Relaxed structures from a DFT study of interstitial Y in Al2Y (Fd-3m)

They can include metastable forms and reference structures, such as a clean host or a free molecule. Learned potentials proposed many of the starting structures, and made any amorphous part.

A periodic cell (Al64Y33), relaxed in r2SCAN:
97
Lattice="7.8549 7.8549 7.8549 -7.8549 7.8549 7.8549 7.8549 -7.8549 7.8549" pbc="T T T"
Y 0.048 0.005 0.048
Y 1.953 1.932 1.952
Al 2.944 -2.908 2.944
Al 0.986 -0.975 2.963
Y 3.93 -0.019 3.929
Y -0.042 3.91 3.954
Al 4.911 -2.939 4.911
Al 0.962 0.955 4.936
Al 2.934 2.839 4.97
Al 5.102 4.436 5.104
Y -1.955 1.975 5.865
Y -5.818 5.855 5.925
Y 5.957 1.827 5.956
Al 6.863 -2.987 6.863
Al 4.898 -1.017 6.876
Al 2.937 0.956 6.888
Al 0.974 2.934 6.891
Al -0.963 4.921 6.869
Al 6.948 4.855 6.947
Al 5.072 6.77 7.222
Y 7.827 -0.01 7.827
Y -3.904 3.936 7.847
Y 3.927 3.898 7.888
Y 0.022 7.85 7.852
Al 6.853 -4.936 8.81
Al 8.793 -2.954 8.794
Al 2.943 -1.001 8.843
Al 6.846 2.94 8.848
Al -0.959 2.964 8.818
Al 0.992 4.917 8.828
Al -4.891 6.88 8.84
Al 2.936 6.879 8.847
Al -2.917 8.81 8.816
Al 4.883 0.963 8.854
Al 8.852 4.933 8.851
Y 9.666 2.138 9.666
Y 5.867 -1.976 9.809
Y 1.957 1.972 9.817
Y -1.945 5.9 9.807
Y 5.925 5.855 9.891
Al 8.661 -0.938 10.749
Al 4.915 -4.908 10.796
Al 2.951 -2.951 10.795
Al 0.993 -0.976 10.791
Al 6.821 0.993 10.8
Al 4.885 2.946 10.81
Al -2.898 3.077 10.757
Al 2.94 4.904 10.806
Al 0.989 6.855 10.797
Al -0.966 8.812 10.791
Al 6.871 8.833 10.809
Al -2.883 10.694 10.789
Y 11.237 0.613 11.237
Y 3.903 0 11.78
Y -0.008 3.905 11.788
Y 7.847 3.936 11.805
Y 3.924 7.855 11.758
Y 0.034 11.753 11.783
Al 0.999 8.818 12.738
Al 2.955 10.801 12.74
Al 4.917 -2.944 12.759
Al 6.829 -0.958 12.779
Al 0.989 1.001 12.76
Al 8.703 1.044 12.812
Al 2.942 2.947 12.77
Al 10.757 3.077 12.812
Al 4.904 4.911 12.772
Al -0.978 6.838 12.753
Al 6.869 6.877 12.777
Y 13.662 1.83 13.661
Y 1.954 5.879 13.722
Y 9.846 -1.873 13.763
Y 5.865 1.975 13.755
Y 9.808 5.9 13.765
Al 4.923 -0.977 14.724
Al 2.955 0.979 14.726
Al 10.804 0.983 14.665
Al 0.956 2.919 14.708
Al 6.869 4.921 14.746
Al 4.924 6.897 14.684
Al 2.946 8.848 14.675
Al 0.993 10.796 14.701
Al 8.818 2.963 14.75
Y 3.955 3.911 15.669
Y 11.788 3.905 15.702
Y 7.853 7.85 15.731
Al 2.895 6.917 16.516
Al 4.958 8.899 16.559
Al 12.76 1 16.698
Al 6.892 2.934 16.683
Al 8.828 4.917 16.701
Y 9.817 1.972 17.667
Y 5.91 5.983 17.701
Al 6.811 8.838 18.659
Y 3.05 5.045 18.758
Al 4.776 6.839 20.483
Al 7.223 6.771 20.782

A periodic cell (Al64Y33), relaxed in r2SCAN:
97
Lattice="7.8549 7.8549 7.8549 -7.8549 7.8549 7.8549 7.8549 -7.8549 7.8549" pbc="T T T"
Al 1.012 -0.98 2.959
Al -0.869 1.049 3.07
Y 3.932 -0.01 3.934
Al 4.905 -2.947 4.908
Al 1.013 0.966 4.938
Al 2.928 2.917 4.894
Y 5.888 1.94 5.892
Al 6.872 -2.947 6.875
Al 4.899 -1.02 6.881
Al 2.944 0.943 6.881
Al 0.966 2.916 6.872
Al -0.981 4.91 6.875
Y 7.846 -0.01 7.848
Y 3.931 3.76 7.849
Y -3.917 3.937 7.848
Al 2.95 -0.996 8.83
Al 4.898 0.943 8.836
Al -1.013 2.914 8.819
Al -4.87 6.884 8.835
Al 6.986 -4.782 8.901
Al 6.886 2.917 8.851
Al 0.855 4.797 8.901
Al 2.894 6.282 8.886
Y 5.885 -1.972 9.81
Y 1.954 1.938 9.826
Y -1.955 5.898 9.81
Y 5.931 5.851 9.867
Al 4.932 -4.889 10.818
Al 2.976 -2.872 10.823
Al 0.98 -0.957 10.8
Al 8.821 -0.98 10.768
Al -0.969 0.999 10.769
Al 6.841 0.966 10.767
Al 4.907 2.916 10.814
Al -2.947 2.962 10.768
Al -4.893 4.941 10.766
Al 0.962 6.851 10.818
Al -1.055 8.807 10.823
Al 2.879 4.797 10.925
Y 3.874 7.909 11.656
Y 7.874 -3.892 11.816
Y 3.938 -0.004 11.789
Y -0.036 3.908 11.816
Y 7.819 3.963 11.76
Al 8.71 1.049 12.649
Al 10.734 3.073 12.649
Al 1.011 0.999 12.748
Al 4.926 -2.925 12.783
Al 6.874 -0.978 12.763
Al 2.961 2.914 12.793
Al 4.905 4.91 12.761
Al -1.003 6.856 12.783
Al 6.872 6.878 12.761
Al 0.957 8.807 12.835
Al 2.976 10.825 12.835
Y 1.988 -1.96 13.747
Y 9.768 -2.003 13.704
Y -1.924 2.015 13.704
Y 1.97 5.898 13.735
Y 5.885 9.812 13.735
Y 5.9 1.957 13.75
Y 9.825 5.883 13.75
Al 10.749 1.033 14.133
Al 4.948 -0.971 14.736
Al 2.985 0.983 14.736
Al 1.012 2.961 14.727
Al 8.817 2.966 14.703
Al 6.852 4.93 14.708
Al 4.899 6.883 14.687
Al 2.95 8.832 14.711
Al -0.935 12.718 14.732
Y 12.688 -0.906 14.801
Al 0.98 10.803 14.75
Y 0.168 -0.003 15.704
Y 3.932 3.937 15.697
Y 7.846 7.85 15.697
Y 7.979 0.054 15.761
Y 11.729 3.803 15.761
Al 10.935 0.847 16.553
Al 2.944 6.884 16.65
Al 4.899 8.838 16.65
Al 4.924 0.978 16.685
Al 13.355 1.033 16.74
Al 6.8 2.97 16.659
Al 1.013 4.941 16.673
Al 8.812 4.983 16.659
Al 1.011 12.751 16.706
Y 5.888 5.894 17.647
Y 1.954 9.829 17.645
Y 1.989 1.974 17.681
Y 9.425 2.358 18.065
Al 2.928 4.896 18.624
Al 4.885 2.948 18.655
Y 3.931 7.852 19.467
Y 7.784 3.999 19.706
Al 4.903 4.863 20.57
Al 6.92 6.879 20.57

A periodic cell (Al64Y33), relaxed in r2SCAN:
97
Lattice="7.8549 7.8549 7.8549 -7.8549 7.8549 7.8549 7.8549 -7.8549 7.8549" pbc="T T T"
Y 1.897 2.32 2.52
Al 1.007 -0.943 2.906
Y -0.057 3.997 4.002
Al 0.952 0.957 5.022
Al 3.003 3 5.075
Y 1.968 -1.958 5.891
Al 6.85 -2.904 6.861
Al 4.903 -0.975 6.857
Al 2.951 0.974 6.906
Al 0.978 2.942 6.918
Al -0.961 4.893 6.875
Al -2.87 6.807 6.852
Y 3.928 -3.925 7.851
Y 0.004 -0.002 7.89
Y 3.927 3.929 7.87
Y 7.301 7.507 7.921
Al 6.913 -4.94 8.812
Al 2.942 -0.998 8.825
Al 4.922 0.976 8.816
Al 6.876 2.927 8.832
Al 0.978 4.914 8.841
Al -4.675 6.599 8.845
Al 2.901 6.885 8.841
Al -0.976 2.932 8.851
Y 5.908 -1.983 9.795
Y 1.967 1.959 9.846
Y -1.924 5.863 9.829
Y 5.817 5.83 9.876
Al 4.903 -4.902 10.798
Al 0.988 -0.979 10.836
Al 8.842 -0.955 10.797
Al -0.966 0.98 10.841
Al 6.897 0.986 10.776
Al -2.934 2.933 10.815
Al 4.929 2.95 10.771
Al 2.944 4.934 10.779
Al 10.813 4.876 10.823
Al 0.968 6.895 10.794
Al -1.023 8.847 10.784
Al 6.852 8.841 10.822
Y 4.004 -0.055 11.655
Y -0.01 3.964 11.742
Y -3.964 7.871 11.732
Y 7.879 3.955 11.766
Y 3.919 7.874 11.777
Al 6.903 -0.978 12.745
Al 2.967 3.019 12.689
Al 4.911 -2.951 12.754
Al 8.858 0.996 12.752
Al 10.817 2.947 12.771
Al -2.945 4.914 12.763
Al 4.919 4.923 12.763
Al -0.997 6.895 12.753
Al 6.876 6.874 12.771
Al 0.971 8.853 12.755
Al 2.94 10.814 12.761
Al 1.011 0.977 12.91
Y 9.804 -1.957 13.746
Y 6.018 2.027 13.67
Y 1.988 5.962 13.712
Y -1.968 9.804 13.734
Y 1.964 -1.904 13.803
Y -1.913 1.956 13.783
Y 5.896 9.808 13.755
Al 3.44 0.986 14.233
Al 0.973 3.229 14.493
Al 12.599 -1.028 14.671
Al 10.768 0.998 14.723
Al 8.849 2.97 14.731
Al 6.87 4.921 14.738
Al 4.913 6.868 14.734
Al 2.952 8.841 14.722
Al 0.99 10.799 14.715
Al -1.021 12.662 14.684
Y 7.828 0.013 15.706
Y 3.871 3.876 15.71
Y 0.005 7.856 15.705
Y 3.962 11.72 15.686
Y 1.59 0.988 16.084
Al 4.764 0.996 16.663
Al 12.652 1.015 16.721
Al 6.838 2.951 16.686
Al 0.992 4.93 16.699
Al 8.828 4.914 16.7
Al 2.958 6.883 16.683
Al 4.919 8.829 16.702
Al 0.974 12.751 16.682
Y 9.784 1.974 17.669
Y 5.886 5.89 17.671
Y 1.969 9.826 17.668
Al 4.913 2.984 18.682
Al 10.791 4.906 18.658
Al 2.989 5.02 18.695
Y 7.857 3.937 19.643
Y 3.939 7.878 19.642
Al 4.914 4.914 20.615
Al 6.847 6.843 20.615

A periodic cell (Al64Y33), relaxed in r2SCAN:
97
Lattice="7.8549 7.8549 7.8549 -7.8549 7.8549 7.8549 7.8549 -7.8549 7.8549" pbc="T T T"
Y 1.97 1.958 1.972
Y 0.018 3.904 3.956
Al 0.961 0.969 4.877
Al 2.957 2.953 4.898
Al -2.953 4.912 4.922
Y 5.893 -5.877 5.899
Y 5.836 1.964 5.952
Al 2.938 0.746 6.598
Al 4.932 -1.058 6.809
Al 1.023 2.921 6.912
Al -0.987 4.907 6.875
Al -2.95 6.869 6.869
Y 3.862 4.483 7.508
Y 3.933 -3.901 7.869
Y 0.053 0.037 7.872
Y 7.852 7.843 7.878
Y 0.007 7.864 7.875
Al 5.406 0.487 8.842
Y 3.555 2.337 8.84
Al 6.729 2.916 8.832
Al -1.092 2.975 8.813
Al 0.962 4.931 8.842
Al 8.797 4.893 8.836
Al -4.918 6.863 8.829
Al -2.938 8.83 8.842
Al 6.887 -4.93 8.852
Al 2.976 -0.837 8.851
Al 2.918 6.985 8.87
Y 9.793 1.96 9.815
Y 5.856 5.84 9.811
Y -1.971 5.886 9.809
Y 5.969 -2.091 9.882
Y 1.411 2.031 10.176
Al 2.953 -2.911 10.807
Al 8.868 -1.001 10.806
Al 2.972 4.869 10.771
Al 10.788 4.903 10.788
Al 0.986 6.879 10.809
Al 8.823 6.861 10.788
Al -0.977 8.842 10.814
Al 6.868 8.82 10.802
Al -2.931 10.792 10.8
Al 4.908 10.788 10.826
Al 6.951 0.961 10.876
Al 5.144 2.954 11.084
Y 3.929 0.056 11.732
Y -3.902 7.821 11.721
Y 11.769 0 11.784
Y 7.897 3.937 11.82
Y 3.933 7.854 11.785
Y -0.004 11.78 11.792
Y -0.073 3.985 11.852
Al -2.946 4.888 12.749
Al 6.876 -0.992 12.779
Al 8.86 0.984 12.79
Al 2.94 2.936 12.787
Al 10.798 2.949 12.769
Al 4.923 4.931 12.806
Al -0.97 6.872 12.759
Al 6.875 6.872 12.769
Al 0.981 8.846 12.762
Al 2.939 10.809 12.769
Al 0.944 0.938 12.876
Y 1.967 -1.958 13.746
Y 9.763 -1.889 13.686
Y 1.989 5.874 13.728
Y 9.81 5.851 13.718
Y 5.927 1.94 13.818
Y 5.893 9.814 13.753
Al 12.823 -0.816 14.683
Al 2.956 0.969 14.739
Al 10.798 1.027 14.741
Al -0.961 4.879 14.733
Al 4.927 6.88 14.736
Al 2.96 8.84 14.713
Al 0.948 10.794 14.731
Al -0.976 12.79 14.698
Al 0.987 2.94 14.755
Al 8.845 2.959 14.751
Al 6.886 4.924 14.75
Y 3.934 3.922 15.712
Y 0.129 7.778 15.656
Y 3.894 11.778 15.709
Al 12.771 1.014 16.709
Al 6.884 2.956 16.709
Al 1.008 4.885 16.697
Al 8.854 4.95 16.703
Al 2.968 6.86 16.686
Al 4.879 8.832 16.684
Y 9.824 1.999 17.685
Y 5.905 5.895 17.66
Al 2.953 4.906 18.638
Al 8.812 6.869 18.695
Al 6.709 8.78 18.71
Al 4.866 10.805 18.653
Al 4.954 4.949 20.517
Al 6.879 6.868 20.624

A periodic cell (Al64Y33), relaxed in r2SCAN:
97
Lattice="7.8549 7.8549 7.8549 -7.8549 7.8549 7.8549 7.8549 -7.8549 7.8549" pbc="T T T"
Al 0.953 -0.839 2.919
Y 0.374 2.335 2.931
Al -2.8 2.914 2.938
Y 3.877 0.034 3.898
Al 2.906 2.918 4.858
Al 0.991 0.744 5.172
Y -1.907 1.962 5.819
Al 4.909 -0.985 6.856
Al 2.969 0.967 6.894
Al 0.972 2.951 6.872
Al -1.025 4.946 6.962
Y -3.922 3.923 7.833
Y 3.911 3.901 7.815
Y 7.855 -7.801 7.893
Al 6.64 -4.904 8.541
Al 2.96 -0.996 8.837
Al 4.916 0.963 8.823
Al -0.995 2.935 8.825
Al 6.876 2.931 8.799
Al 0.976 4.904 8.842
Al -4.883 6.867 8.785
Al 2.916 6.851 8.819
Al 8.812 -2.988 8.854
Y 5.815 5.761 9.743
Y 5.928 -2.017 9.814
Y 1.958 1.956 9.798
Y -1.976 5.893 9.82
Al 2.986 -2.964 10.789
Al 0.992 -0.994 10.796
Al 8.866 -0.872 10.754
Al 6.868 1.012 10.771
Al 4.897 2.922 10.773
Al -2.955 2.954 10.771
Al -4.926 4.948 10.777
Al 2.921 4.883 10.783
Al 0.961 6.858 10.793
Al 6.378 8.339 10.782
Al -0.95 8.829 10.796
Y 3.932 -0.014 11.747
Y -0.005 3.92 11.768
Y 7.851 3.952 11.756
Y 3.8 7.777 11.824
Y 7.921 -3.374 12.117
Al 0.973 0.967 12.741
Al 8.841 1.024 12.739
Al 2.942 2.938 12.724
Al 10.794 2.957 12.729
Al -2.957 4.922 12.73
Al 4.89 4.877 12.747
Al -0.998 6.877 12.744
Al 2.981 10.792 12.749
Al 4.905 -2.922 12.782
Al 6.816 -0.818 12.797
Al 6.852 6.795 12.816
Al 0.97 8.838 12.767
Y 1.961 -1.96 13.734
Y 5.891 1.976 13.726
Y -1.964 9.812 13.727
Y 9.876 -1.892 13.794
Y 9.829 5.848 13.762
Y 1.94 5.872 13.752
Al 2.985 0.936 14.604
Al 4.905 -0.989 14.711
Al 12.763 -0.994 14.701
Al 10.779 0.981 14.69
Al 0.989 2.934 14.693
Al 8.841 2.947 14.711
Al -0.994 4.929 14.673
Al 6.875 4.886 14.731
Al 4.899 6.869 14.72
Al 2.948 8.844 14.718
Al 0.99 10.807 14.711
Al -0.972 12.764 14.703
Y 4.002 3.982 15.627
Y 7.869 -0.002 15.695
Y 11.743 3.935 15.66
Y -0.004 7.852 15.694
Y 7.831 7.818 15.759
Al 5.074 0.923 16.625
Al 12.688 0.959 16.604
Al 6.918 2.948 16.682
Al 8.851 4.9 16.692
Al 2.943 6.877 16.671
Al 4.906 8.84 16.665
Al 0.976 12.797 16.673
Y 2.518 2.029 17.304
Y 9.846 1.958 17.665
Y 5.9 5.884 17.671
Y 1.96 9.852 17.65
Al 2.967 4.929 18.638
Al 6.867 8.828 18.638
Al 5.021 2.973 18.667
Y 7.89 3.921 19.626
Y 3.922 7.861 19.605
Al 4.916 4.904 20.605
Al 6.879 6.867 20.611
Y 5.857 9.793 21.517

A periodic cell (Al64Y33), relaxed in r2SCAN:
97
Lattice="7.8549 7.8549 7.8549 -7.8549 7.8549 7.8549 7.8549 -7.8549 7.8549" pbc="T T T"
Y 1.938 1.925 1.957
Al -0.948 0.954 2.917
Al 1.222 -0.963 3.228
Al 2.956 2.956 4.915
Al 1.003 1.016 4.952
Y -1.93 1.959 5.874
Y 1.973 5.899 5.899
Y 2.007 -1.975 5.963
Al 6.879 -2.888 6.886
Al 4.925 -0.955 6.897
Al 2.966 1.009 6.896
Al 1.008 2.964 6.882
Al -0.96 4.925 6.859
Al 4.959 6.859 6.914
Y -3.791 3.864 7.802
Y 3.943 -3.906 7.876
Y 0.015 0.007 7.859
Y 7.868 0.039 7.87
Y 3.988 3.977 7.872
Al 4.936 1.035 8.848
Al -0.951 2.946 8.833
Al 0.96 4.917 8.83
Y 7.49 6.279 8.832
Al -5.044 6.856 8.833
Al 2.845 6.915 8.815
Al -2.976 8.833 8.837
Al 6.853 -4.783 8.872
Al 8.852 -2.9 8.855
Al 2.965 -0.959 8.855
Al 6.911 3.105 8.852
Y 5.905 -1.916 9.831
Y 1.985 1.981 9.806
Y -1.981 5.9 9.815
Y 5.352 5.971 10.178
Al 4.921 -4.89 10.81
Al 2.959 -2.927 10.816
Al 10.804 -2.95 10.803
Al 1.005 -0.978 10.801
Al 8.843 -0.982 10.827
Al -0.967 0.991 10.784
Al 6.889 1.029 10.808
Al -2.906 2.939 10.807
Al 4.893 2.955 10.841
Al 0.947 6.89 10.799
Al -0.986 8.843 10.789
Al -4.824 4.9 10.877
Al 2.792 4.866 10.856
Y 7.865 3.997 11.732
Y 7.869 -3.916 11.786
Y 3.932 0.011 11.793
Y 11.809 -0.012 11.812
Y -0.005 3.94 11.785
Y -3.879 7.876 11.82
Y 3.863 7.924 11.853
Al 1.036 1.035 12.663
Al 0.99 8.828 12.75
Al 4.916 -2.924 12.763
Al 6.874 -0.961 12.77
Al 8.838 0.996 12.778
Al 10.812 2.948 12.781
Al 2.96 2.954 12.77
Al -2.915 4.924 12.79
Al -0.976 6.889 12.77
Al 6.876 6.877 12.791
Al 2.965 10.811 12.76
Al 4.88 4.879 12.878
Y 5.903 1.982 13.747
Y -2.012 2.051 13.686
Y -1.965 9.79 13.719
Y 1.974 5.918 13.755
Y 1.918 13.759 13.807
Al -0.982 12.538 14.452
Al 4.884 -0.975 14.732
Al 2.96 1.021 14.699
Al 10.804 0.991 14.731
Al 8.841 2.954 14.725
Al 1.05 3.126 14.683
Al 6.892 4.909 14.741
Al 2.975 8.819 14.734
Al 1.013 10.737 14.665
Al 4.923 6.88 14.757
Y -0.056 0.573 15.364
Y 7.83 0.008 15.71
Y 3.933 3.928 15.734
Al 12.752 1.016 16.698
Al 6.872 2.948 16.686
Al 8.853 4.915 16.698
Al 2.968 6.864 16.708
Al 4.943 8.825 16.698
Al 1.485 12.282 16.7
Y 9.819 1.971 17.664
Y 5.906 5.898 17.684
Y 2.05 9.704 17.738
Al 4.904 2.946 18.644
Y 7.889 3.905 19.577
Al 4.896 4.909 20.587
Al 6.893 6.893 20.611

A periodic cell (Al64Y33), relaxed in r2SCAN:
97
Lattice="7.8549 7.8549 7.8549 -7.8549 7.8549 7.8549 7.8549 -7.8549 7.8549" pbc="T T T"
Al -0.969 1.033 2.962
Al 0.998 1.009 4.911
Al 2.949 2.965 4.903
Y 5.916 -5.913 5.923
Y 1.975 -1.939 5.886
Y -1.936 1.988 5.895
Al 4.902 -0.964 6.871
Al 2.951 1.014 6.878
Al 1.004 2.972 6.874
Al -0.969 4.933 6.862
Y 3.942 -3.898 7.845
Y -3.848 3.923 7.826
Y 3.995 4.013 7.85
Y 0.019 0.026 7.885
Y 6.882 6.292 8.227
Al 2.959 -0.944 8.84
Al 4.92 1.046 8.826
Al -0.956 2.966 8.842
Al 6.876 3.121 8.803
Al 0.989 4.926 8.823
Al -4.879 6.91 8.822
Al 2.942 6.892 8.839
Al 6.857 -4.768 8.861
Y 5.898 -1.899 9.809
Y 1.981 1.999 9.812
Y -1.954 5.916 9.808
Y 5.55 5.987 10.372
Al 4.919 -4.873 10.793
Al 2.966 -2.907 10.798
Al 0.996 -0.958 10.83
Al 8.832 -0.938 10.789
Al -0.963 0.995 10.836
Al 6.88 1.052 10.779
Al -2.915 2.964 10.81
Al 4.887 2.971 10.822
Al -4.859 4.927 10.818
Al 2.851 4.895 10.835
Al 0.972 6.897 10.792
Al 8.815 6.878 10.756
Al -0.969 8.842 10.771
Y 7.856 3.993 11.726
Y 7.853 -3.889 11.772
Y 3.935 0.027 11.783
Y -0.006 3.945 11.782
Y -3.937 7.861 11.76
Y 3.875 7.943 11.852
Al 6.873 -0.942 12.749
Al 8.832 1.026 12.747
Al -0.979 6.882 12.747
Al 0.995 8.836 12.74
Al 2.968 10.829 12.749
Al 4.913 -2.91 12.755
Al 1.029 1.037 12.755
Al 2.958 2.97 12.755
Al 10.813 2.974 12.758
Al -2.93 4.922 12.766
Al 4.871 4.881 12.926
Al 6.915 6.932 12.872
Y 9.765 -1.958 13.707
Y 5.922 1.998 13.729
Y 1.974 5.935 13.741
Y -2.009 9.722 13.665
Y 1.921 13.775 13.798
Al -0.967 12.3 14.227
Al 12.499 -0.943 14.487
Al 4.928 -0.961 14.71
Al 10.776 1.034 14.71
Al 3.065 1.05 14.68
Al 8.847 2.982 14.706
Al 1.044 3.139 14.666
Al -0.981 4.971 14.718
Al 2.979 8.845 14.725
Al 1.064 10.754 14.702
Al 6.898 4.934 14.755
Al 4.93 6.907 14.768
Y 7.871 0.024 15.699
Y 3.943 3.957 15.72
Y 0.004 7.911 15.701
Y 0.364 0.582 15.772
Al 4.945 1.008 16.681
Al 12.812 0.972 16.662
Al 6.896 2.962 16.665
Al 8.87 4.942 16.674
Al 0.987 4.983 16.691
Al 2.958 6.906 16.691
Al 4.94 8.86 16.701
Al 1.274 12.56 16.694
Y 9.855 1.976 17.644
Y 2.041 2.067 17.725
Y 5.913 5.917 17.695
Y 2.009 9.808 17.678
Al 4.922 2.956 18.62
Al 2.938 4.941 18.629
Y 7.927 3.88 19.504
Y 3.908 7.895 19.592
Al 4.853 4.918 20.538
Al 6.895 6.874 20.759

A periodic cell (Al64Y33), relaxed in r2SCAN:
97
Lattice="7.8549 7.8549 7.8549 -7.8549 7.8549 7.8549 7.8549 -7.8549 7.8549" pbc="T T T"
Al -0.951 0.954 2.913
Al 1.117 0.951 4.889
Al 2.702 3.202 4.852
Y 4.292 0.958 5.468
Y 2.01 -1.93 5.842
Al 0.896 2.994 6.845
Al -1.013 4.908 6.822
Al 4.908 -1.283 7.059
Al 2.441 0.96 7.319
Y 3.917 3.85 7.749
Al 4.87 0.969 8.642
Al -4.977 6.801 8.622
Al 6.878 -4.949 8.799
Al -1.022 2.924 8.807
Al 6.889 2.958 8.791
Al 0.97 4.897 8.797
Al 2.941 6.842 8.791
Al 2.914 -1.073 8.863
Y -1.916 5.804 9.695
Y 5.891 -2.018 9.81
Y 5.879 5.864 9.764
Y -5.865 9.785 9.82
Y 1.877 2.001 9.896
Al 8.815 -0.986 10.737
Al 6.847 0.966 10.71
Al 4.893 2.925 10.716
Al 2.945 4.895 10.749
Al 8.823 6.817 10.725
Al -0.97 8.815 10.73
Al 0.978 6.848 10.754
Al -2.98 10.744 10.791
Y -3.871 7.481 11.177
Y 7.805 -3.917 11.723
Y 3.914 -0.013 11.706
Y 7.85 3.911 11.735
Y 3.953 7.827 11.737
Y -0.027 3.929 11.757
Al 4.903 -2.967 12.711
Al 6.856 -0.986 12.701
Al 0.959 0.97 12.736
Al 8.817 0.972 12.704
Al 2.938 2.944 12.727
Al 10.778 2.918 12.723
Al -2.966 4.871 12.707
Al 4.908 4.888 12.707
Al 6.898 6.85 12.721
Al -1.032 6.886 12.74
Al 1.084 8.786 12.686
Al 2.98 10.771 12.711
Y -1.419 10.149 13.63
Y 9.774 -1.919 13.721
Y 5.877 1.948 13.662
Y 1.953 5.871 13.701
Y 5.908 9.788 13.7
Al 4.903 -0.996 14.634
Al 2.93 0.973 14.646
Al 12.745 -0.998 14.691
Al 10.784 0.96 14.685
Al 0.978 2.921 14.695
Al 8.823 2.933 14.673
Al -0.969 4.85 14.691
Al 6.865 4.88 14.669
Al 4.887 6.831 14.676
Al 2.967 8.803 14.684
Al 1.137 10.829 14.736
Al -0.953 12.849 14.722
Y -0.061 7.845 15.624
Y 7.839 -0.007 15.652
Y 11.748 3.839 15.695
Y 3.913 3.904 15.661
Y 7.717 7.774 15.737
Y 3.932 11.758 15.66
Al 4.929 0.989 16.53
Al 6.86 2.927 16.636
Al 0.971 4.887 16.643
Al 8.817 4.878 16.644
Al 2.919 6.854 16.636
Al 0.967 12.742 16.647
Al 12.765 0.948 16.652
Al 4.878 8.805 16.655
Y 9.817 1.927 17.629
Y 5.857 5.846 17.641
Y 1.942 9.778 17.62
Al 12.768 2.906 18.613
Al 2.923 4.925 18.584
Al 10.792 4.867 18.627
Al 8.807 6.851 18.636
Al 6.839 8.815 18.63
Al 4.894 10.756 18.609
Al 2.892 12.636 18.567
Y 7.919 3.971 19.531
Y 3.912 7.83 19.593
Al 4.907 4.905 20.58
Al 6.86 6.874 20.575
Y 9.808 5.872 21.537
Y 5.876 9.8 21.557
Y 7.849 7.852 23.527

A periodic cell (Al64Y33), relaxed in r2SCAN:
97
Lattice="7.8549 7.8549 7.8549 -7.8549 7.8549 7.8549 7.8549 -7.8549 7.8549" pbc="T T T"
Y 0.03 0.024 0.037
Al -0.93 0.995 2.922
Y -0.334 3.833 4.484
Al 0.999 0.933 4.932
Al 2.928 2.943 4.87
Al -3.035 4.926 4.949
Y 1.969 5.827 5.841
Al 4.917 -0.999 6.872
Al 2.966 0.957 6.88
Al 4.927 6.847 6.873
Al -2.928 6.851 6.869
Al 1.028 2.889 6.986
Al -1.015 4.939 7.04
Y 0.036 7.823 7.844
Y 0.033 -0.022 7.865
Y 3.943 3.905 7.855
Al 6.611 -4.946 8.602
Al 2.972 -1.006 8.844
Al 4.919 0.952 8.847
Al 6.87 2.931 8.841
Al -4.842 6.681 8.781
Al 2.96 6.839 8.821
Al -2.822 8.77 8.794
Al 4.889 8.787 8.825
Al -0.957 2.914 8.882
Al 1.012 4.887 8.87
Y 5.964 -2.047 9.819
Y -1.944 5.864 9.834
Y 5.91 5.864 9.815
Y 1.984 9.797 9.814
Y 1.987 1.941 9.855
Y -5.522 9.237 9.886
Y 8.852 -4.328 10.192
Al 8.845 -1.154 10.772
Al 1.012 -1 10.812
Al 6.889 0.92 10.795
Al -0.947 0.961 10.815
Al 4.927 2.91 10.81
Al 2.983 4.879 10.789
Al 8.825 6.734 10.831
Al 1.009 6.858 10.78
Al -0.942 8.813 10.796
Al -2.911 10.766 10.791
Al 4.91 10.783 10.809
Y 3.95 -0.033 11.781
Y 0.026 3.904 11.81
Y 7.866 3.865 11.779
Y -3.845 7.753 11.841
Y 3.968 7.845 11.759
Y 0.014 11.76 11.778
Al 8.848 0.914 12.749
Al -2.949 4.88 12.744
Al -0.965 6.865 12.735
Al 0.999 8.834 12.741
Al 6.856 -1.005 12.791
Al 1.005 0.971 12.806
Al 2.965 2.925 12.8
Al 10.8 2.904 12.758
Al 4.934 4.873 12.767
Al 6.887 6.839 12.762
Al 2.941 10.779 12.762
Al -2.891 12.749 12.787
Y 2.04 5.94 13.619
Y 9.821 5.855 13.742
Y -1.969 9.815 13.73
Y 5.904 1.939 13.752
Y 5.843 9.734 13.821
Y 1.963 13.731 13.751
Al 2.997 0.929 14.725
Al 10.8 0.94 14.717
Al 8.842 2.908 14.719
Al -1.034 4.903 14.653
Al 6.881 4.876 14.725
Al 4.937 6.847 14.719
Al 2.963 8.839 14.709
Al 0.989 10.794 14.716
Al -0.962 12.753 14.735
Al 1.009 2.947 14.874
Y -0.041 7.955 15.634
Y 11.733 3.924 15.676
Y 3.942 11.741 15.71
Y 3.889 3.9 15.767
Al 1 5.378 16.197
Al 6.896 2.927 16.68
Al 8.854 4.888 16.686
Al 3.033 6.922 16.671
Al 4.947 8.831 16.694
Al 0.987 12.705 16.687
Y 5.975 5.898 17.65
Y 1.972 9.765 17.671
Al 10.812 4.895 18.648
Al 3.241 5.116 18.664
Al 4.927 10.769 18.66
Al 2.955 12.692 18.66
Y 3.977 7.868 19.648
Al 6.908 6.857 20.635
Y 5.876 9.781 21.561
